Relaxed structures from a DFT study of SF4 adsorbed on hydroxylated α-Al2O3(0001), with 15.3 bridging OH per nm²

They can include metastable forms and reference structures, such as a clean host or a free molecule. Learned potentials proposed many of the starting structures, and made any amorphous part.

The free adsorbate (4 F and 1 S atoms), relaxed in r2SCAN+rVV10:
5
pbc="F F F"
S 0.429 0.097 -0.013
F -0.268 -1.299 0.039
F -0.805 1.055 -0.008
F 0.283 0.032 -1.667
F 0.362 0.115 1.648

A slab (49 Al, 4 F, 21 H, 84 O and 1 S atoms), relaxed in r2SCAN+rVV10 with the first 35 atoms held:
159
Lattice="12.5758 0 0 -6.2879 10.891 0 0 0 28" pbc="T T F"
Al 0.001 0 5
Al 8.085 1.556 5
Al 3.594 3.112 5
Al -0.897 4.668 5
Al 7.187 6.224 5
Al 2.696 7.78 5
Al -1.796 9.335 5
O 11.002 0.59 5.137
O 1.299 1.069 5.137
O 3.871 1.453 5.137
O 6.511 2.146 5.137
O 9.383 2.625 5.137
O -0.621 3.009 5.137
O 2.019 3.702 5.137
O 4.892 4.181 5.137
O 7.464 4.565 5.137
O -2.472 5.258 5.137
O 0.401 5.737 5.137
O 2.972 6.121 5.137
O 5.612 6.814 5.137
O -4.091 7.293 5.137
O -1.519 7.677 5.137
O 1.121 8.369 5.137
O 3.994 8.848 5.137
O 6.565 9.233 5.137
O -3.37 9.925 5.137
O -0.498 10.404 5.137
O 2.074 10.789 5.137
Al 5.391 1.038 6.002
Al 0.899 2.594 6.002
Al 8.984 4.149 6.002
Al 4.492 5.705 6.002
Al 0.001 7.261 6.002
Al -4.49 8.817 6.002
Al 3.594 10.373 6.002
Al 2.696 0.519 6.281
Al 10.78 2.075 6.281
Al 6.29 3.631 6.281
Al 1.797 5.188 6.281
Al -2.695 6.742 6.281
Al 5.39 8.299 6.282
Al 0.899 9.854 6.28
O 4.276 0.066 7.28
O 6.789 0.558 7.277
O 9.599 0.932 7.279
O -0.215 1.622 7.281
O 2.297 2.119 7.282
O 5.107 2.49 7.278
O 7.869 3.177 7.279
O 10.383 3.67 7.276
O 0.617 4.044 7.282
O 3.375 4.732 7.283
O 5.889 5.226 7.279
O 8.698 5.6 7.278
O -1.115 6.289 7.278
O 1.4 6.782 7.278
O 4.206 7.154 7.282
O 6.97 7.845 7.281
O -3.093 8.338 7.278
O -0.284 8.712 7.278
O 2.48 9.401 7.279
O 4.993 9.894 7.279
O -4.774 10.269 7.279
Al 3.597 3.111 8.146
Al -0.899 4.667 8.149
Al 0.002 -0.001 8.152
Al 8.088 1.554 8.151
Al 7.187 6.221 8.153
Al 2.694 7.78 8.152
Al -1.795 9.333 8.15
Al 5.392 1.036 8.61
Al 0.896 2.597 8.615
Al 8.979 4.148 8.612
Al 4.489 5.707 8.612
Al -0.003 7.264 8.61
Al -4.494 8.815 8.612
Al 3.592 10.372 8.613
O 8.362 0.118 9.463
O 11.188 0.477 9.469
O 1.115 0.969 9.469
O 3.865 1.674 9.454
O 6.699 2.032 9.46
O 9.2 2.518 9.464
O -0.622 3.232 9.464
O 2.205 3.594 9.493
O 4.701 4.077 9.47
O 7.459 4.787 9.463
O -2.29 5.144 9.464
O 0.209 5.63 9.456
O 2.969 6.332 9.476
O 5.796 6.701 9.467
O 8.297 7.186 9.466
O -1.522 7.9 9.462
O 1.308 8.259 9.46
O 3.808 8.74 9.465
O 6.566 9.458 9.464
O -3.187 9.812 9.466
O -0.684 10.298 9.465
Al 2.695 0.514 10.382
Al 10.781 2.072 10.391
Al 6.296 3.624 10.392
Al 1.775 5.192 10.39
Al -2.696 6.739 10.387
Al 5.395 8.297 10.389
Al 0.902 9.85 10.388
Al 12.555 0.021 10.725
Al 8.065 1.574 10.722
Al 3.59 3.112 10.709
Al -0.923 4.684 10.717
Al 7.163 6.239 10.727
Al 2.678 7.799 10.725
Al -1.819 9.352 10.722
O 5.128 2.64 11.542
O 6.938 0.442 11.604
H 4.832 0.596 11.636
O 9.605 1.097 11.568
O -0.422 1.542 11.63
O 2.473 2.005 11.636
O 7.665 3.095 11.623
O -2.045 3.555 11.608
O 0.621 4.227 11.579
O 6.027 5.11 11.601
H 3.971 5.287 11.62
O 8.706 5.764 11.565
O -1.322 6.209 11.62
O 1.535 6.672 11.573
H -0.574 6.831 11.631
O 4.22 7.32 11.561
O 6.765 7.763 11.628
O -2.946 8.223 11.607
O -0.278 8.879 11.568
O 2.272 9.316 11.629
O 5.142 9.778 11.608
O -4.765 10.443 11.569
O -2.215 10.879 11.622
H 0.324 2.163 11.666
H 8.415 3.713 11.652
O 3.223 4.655 11.669
H 7.522 8.372 11.653
H 3.022 9.934 11.656
H 7.316 0.169 12.443
H 2.917 1.658 12.415
H -1.661 3.282 12.445
H -2.564 7.941 12.441
H 5.524 9.495 12.442
H 9.77 1.351 12.475
H 5.287 2.848 12.464
H 0.708 4.553 12.479
H 6.35 4.834 12.462
H 8.876 5.996 12.477
H 1.71 6.479 12.495
H 4.382 7.553 12.474
H -0.116 9.138 12.475
H -4.605 10.699 12.477
S 3.063 4.313 14.045
F 3.779 5.707 14.017
F 4.616 3.627 14.143
F 1.58 5.208 14.074
F 2.978 4.238 15.625

A slab (49 Al, 4 F, 21 H, 84 O and 1 S atoms), relaxed in r2SCAN+rVV10 with the first 35 atoms held:
159
Lattice="12.5758 0 0 -6.2879 10.891 0 0 0 28" pbc="T T F"
Al 0.001 0 5
Al 8.085 1.556 5
Al 3.594 3.112 5
Al -0.897 4.668 5
Al 7.187 6.224 5
Al 2.696 7.78 5
Al -1.796 9.335 5
O 11.002 0.59 5.137
O 1.299 1.069 5.137
O 3.871 1.453 5.137
O 6.511 2.146 5.137
O 9.383 2.625 5.137
O -0.621 3.009 5.137
O 2.019 3.702 5.137
O 4.892 4.181 5.137
O 7.464 4.565 5.137
O -2.472 5.258 5.137
O 0.401 5.737 5.137
O 2.972 6.121 5.137
O 5.612 6.814 5.137
O -4.091 7.293 5.137
O -1.519 7.677 5.137
O 1.121 8.369 5.137
O 3.994 8.848 5.137
O 6.565 9.233 5.137
O -3.37 9.925 5.137
O -0.498 10.404 5.137
O 2.074 10.789 5.137
Al 5.391 1.038 6.002
Al 0.899 2.594 6.002
Al 8.984 4.149 6.002
Al 4.492 5.705 6.002
Al 0.001 7.261 6.002
Al -4.49 8.817 6.002
Al 3.594 10.373 6.002
Al 2.696 0.519 6.281
Al 10.78 2.075 6.281
Al 6.29 3.631 6.28
Al 1.797 5.188 6.281
Al -2.695 6.742 6.28
Al 5.391 8.299 6.282
Al 0.899 9.854 6.28
O 4.276 0.066 7.28
O 6.789 0.558 7.277
O 9.599 0.932 7.279
O -0.215 1.622 7.282
O 2.297 2.119 7.282
O 5.107 2.49 7.278
O 7.869 3.177 7.279
O 10.383 3.67 7.276
O 0.617 4.044 7.282
O 3.375 4.732 7.283
O 5.889 5.226 7.279
O 8.698 5.6 7.278
O -1.115 6.289 7.278
O 1.4 6.782 7.278
O 4.206 7.154 7.282
O 6.97 7.845 7.281
O -3.093 8.338 7.278
O -0.284 8.712 7.278
O 2.48 9.401 7.278
O 4.993 9.894 7.279
O -4.774 10.269 7.279
Al 3.597 3.111 8.146
Al -0.899 4.667 8.148
Al 0.002 -0.001 8.152
Al 8.088 1.554 8.151
Al 7.187 6.221 8.153
Al 2.694 7.78 8.152
Al -1.795 9.334 8.15
Al 5.392 1.036 8.61
Al 0.897 2.597 8.615
Al 8.979 4.148 8.612
Al 4.489 5.707 8.611
Al -0.003 7.264 8.61
Al -4.494 8.816 8.612
Al 3.593 10.373 8.613
O 8.362 0.119 9.463
O 11.188 0.478 9.469
O 1.115 0.969 9.469
O 3.865 1.674 9.454
O 6.699 2.032 9.46
O 9.2 2.518 9.464
O -0.622 3.232 9.465
O 2.205 3.594 9.493
O 4.701 4.077 9.471
O 7.46 4.787 9.463
O -2.29 5.144 9.464
O 0.209 5.63 9.456
O 2.969 6.333 9.475
O 5.796 6.701 9.467
O 8.298 7.186 9.466
O -1.522 7.9 9.462
O 1.308 8.26 9.459
O 3.809 8.74 9.465
O 6.566 9.458 9.464
O -3.187 9.812 9.466
O -0.684 10.298 9.465
Al 2.696 0.514 10.382
Al 10.781 2.072 10.391
Al 6.297 3.625 10.392
Al 1.776 5.192 10.39
Al -2.696 6.739 10.387
Al 5.395 8.297 10.389
Al 0.902 9.851 10.388
Al 12.555 0.021 10.726
Al 8.066 1.574 10.722
Al 3.59 3.112 10.709
Al -0.923 4.684 10.716
Al 7.164 6.239 10.727
Al 2.678 7.799 10.724
Al -1.818 9.353 10.721
O 5.129 2.641 11.541
O 6.938 0.442 11.604
H 4.833 0.597 11.635
O 9.606 1.097 11.568
O -0.422 1.542 11.63
O 2.473 2.006 11.636
O 7.666 3.096 11.623
O -2.045 3.555 11.608
O 0.621 4.229 11.581
O 6.028 5.11 11.602
H 3.97 5.288 11.622
O 8.706 5.764 11.565
O -1.321 6.209 11.619
O 1.534 6.672 11.57
H -0.573 6.831 11.629
O 4.22 7.319 11.561
O 6.765 7.763 11.628
O -2.946 8.223 11.607
O -0.278 8.879 11.568
O 2.272 9.317 11.629
O 5.142 9.778 11.608
O -4.764 10.443 11.569
O -2.215 10.88 11.621
H 0.325 2.163 11.666
H 8.416 3.712 11.652
O 3.222 4.656 11.669
H 7.522 8.372 11.653
H 3.023 9.933 11.656
H 7.316 0.169 12.443
H 2.918 1.658 12.415
H -1.66 3.282 12.444
H -2.562 7.94 12.44
H 5.523 9.494 12.443
H 9.77 1.352 12.475
H 5.284 2.844 12.464
H 0.704 4.563 12.478
H 6.358 4.832 12.46
H 8.876 5.998 12.477
H 1.703 6.48 12.494
H 4.381 7.551 12.475
H -0.116 9.139 12.475
H -4.604 10.698 12.477
S 3.037 4.312 14.042
F 3.789 5.688 14.022
F 4.571 3.585 14.146
F 1.576 5.246 14.068
F 2.943 4.236 15.622

A slab (49 Al, 4 F, 21 H, 84 O and 1 S atoms), relaxed in r2SCAN+rVV10 with the first 35 atoms held:
159
Lattice="12.5758 0 0 -6.2879 10.891 0 0 0 28" pbc="T T F"
Al 0.001 0 5
Al 8.085 1.556 5
Al 3.594 3.112 5
Al -0.897 4.668 5
Al 7.187 6.224 5
Al 2.696 7.78 5
Al -1.796 9.335 5
O 11.002 0.59 5.137
O 1.299 1.069 5.137
O 3.871 1.453 5.137
O 6.511 2.146 5.137
O 9.383 2.625 5.137
O -0.621 3.009 5.137
O 2.019 3.702 5.137
O 4.892 4.181 5.137
O 7.464 4.565 5.137
O -2.472 5.258 5.137
O 0.401 5.737 5.137
O 2.972 6.121 5.137
O 5.612 6.814 5.137
O -4.091 7.293 5.137
O -1.519 7.677 5.137
O 1.121 8.369 5.137
O 3.994 8.848 5.137
O 6.565 9.233 5.137
O -3.37 9.925 5.137
O -0.498 10.404 5.137
O 2.074 10.789 5.137
Al 5.391 1.038 6.002
Al 0.899 2.594 6.002
Al 8.984 4.149 6.002
Al 4.492 5.705 6.002
Al 0.001 7.261 6.002
Al -4.49 8.817 6.002
Al 3.594 10.373 6.002
Al 2.696 0.518 6.281
Al 10.78 2.075 6.282
Al 6.29 3.631 6.281
Al 1.796 5.187 6.281
Al -2.694 6.742 6.281
Al 5.391 8.299 6.282
Al 0.899 9.854 6.28
O 4.276 0.066 7.279
O 6.789 0.559 7.277
O 9.599 0.933 7.279
O -0.216 1.622 7.281
O 2.297 2.118 7.281
O 5.107 2.49 7.278
O 7.869 3.177 7.28
O 10.383 3.67 7.278
O 0.616 4.044 7.282
O 3.376 4.733 7.282
O 5.889 5.226 7.279
O 8.699 5.6 7.279
O -1.115 6.289 7.279
O 1.401 6.782 7.279
O 4.206 7.155 7.282
O 6.969 7.844 7.281
O -3.093 8.338 7.278
O -0.284 8.712 7.277
O 2.48 9.401 7.278
O 4.993 9.894 7.279
O -4.775 10.268 7.278
Al 3.597 3.111 8.146
Al 0.002 -0.001 8.152
Al 8.087 1.554 8.152
Al -0.899 4.667 8.151
Al 7.188 6.221 8.153
Al 2.694 7.781 8.151
Al -1.796 9.333 8.151
Al 5.391 1.036 8.61
Al 0.896 2.596 8.615
Al 8.979 4.149 8.613
Al 4.489 5.707 8.61
Al -0.003 7.264 8.61
Al -4.495 8.815 8.612
Al 3.592 10.374 8.613
O 8.362 0.12 9.464
O 11.187 0.477 9.47
O 1.113 0.965 9.465
O 3.866 1.674 9.454
O 6.697 2.033 9.463
O 9.199 2.519 9.466
O -0.62 3.232 9.469
O 2.204 3.597 9.488
O 4.7 4.076 9.471
O 7.459 4.787 9.463
O -2.29 5.143 9.467
O 0.208 5.629 9.458
O 2.972 6.335 9.477
O 5.794 6.701 9.469
O 8.297 7.185 9.466
O -1.521 7.899 9.463
O 1.308 8.263 9.456
O 3.809 8.741 9.467
O 6.564 9.456 9.464
O -3.187 9.811 9.465
O -0.685 10.298 9.464
Al 2.694 0.512 10.383
Al 10.781 2.073 10.393
Al 6.293 3.624 10.394
Al 1.777 5.194 10.39
Al -2.695 6.739 10.388
Al 5.394 8.296 10.389
Al 0.9 9.852 10.388
Al 12.554 0.02 10.724
Al 8.065 1.576 10.723
Al 3.584 3.109 10.71
Al -0.921 4.686 10.723
Al 7.165 6.239 10.727
Al 2.675 7.802 10.722
Al -1.819 9.354 10.722
O 6.937 0.443 11.604
H 4.819 0.602 11.646
O 9.605 1.098 11.57
O -0.421 1.54 11.63
O 2.451 1.999 11.602
O 5.118 2.644 11.556
O 7.661 3.096 11.624
O -2.042 3.555 11.613
O 0.626 4.233 11.591
O 6.026 5.112 11.596
H 3.972 5.284 11.576
O 8.706 5.763 11.565
O -1.321 6.211 11.622
O 1.527 6.678 11.558
H -0.574 6.833 11.628
O 4.212 7.322 11.578
O 6.764 7.762 11.629
O -2.947 8.223 11.607
O -0.279 8.88 11.569
O 2.271 9.318 11.63
O 5.144 9.775 11.612
O -4.768 10.435 11.566
O -2.221 10.877 11.622
H 0.332 2.154 11.663
H 8.408 3.716 11.656
O 3.224 4.658 11.663
H 7.52 8.373 11.651
H 3.019 9.939 11.656
H 7.314 0.172 12.444
H 2.84 1.703 12.428
H -1.654 3.277 12.446
H -2.563 7.94 12.44
H 5.544 9.496 12.439
H 9.768 1.355 12.477
H 5.284 2.872 12.473
H 0.731 4.543 12.493
H 6.334 4.837 12.463
H 8.875 5.996 12.478
H 1.681 6.496 12.488
H 4.358 7.63 12.473
H -0.119 9.145 12.475
H -4.596 10.682 12.475
F 2.683 3.471 14.012
F 4.868 3.986 14.13
S 3.407 4.853 14.068
F 1.825 5.549 14.122
F 3.437 4.938 15.649
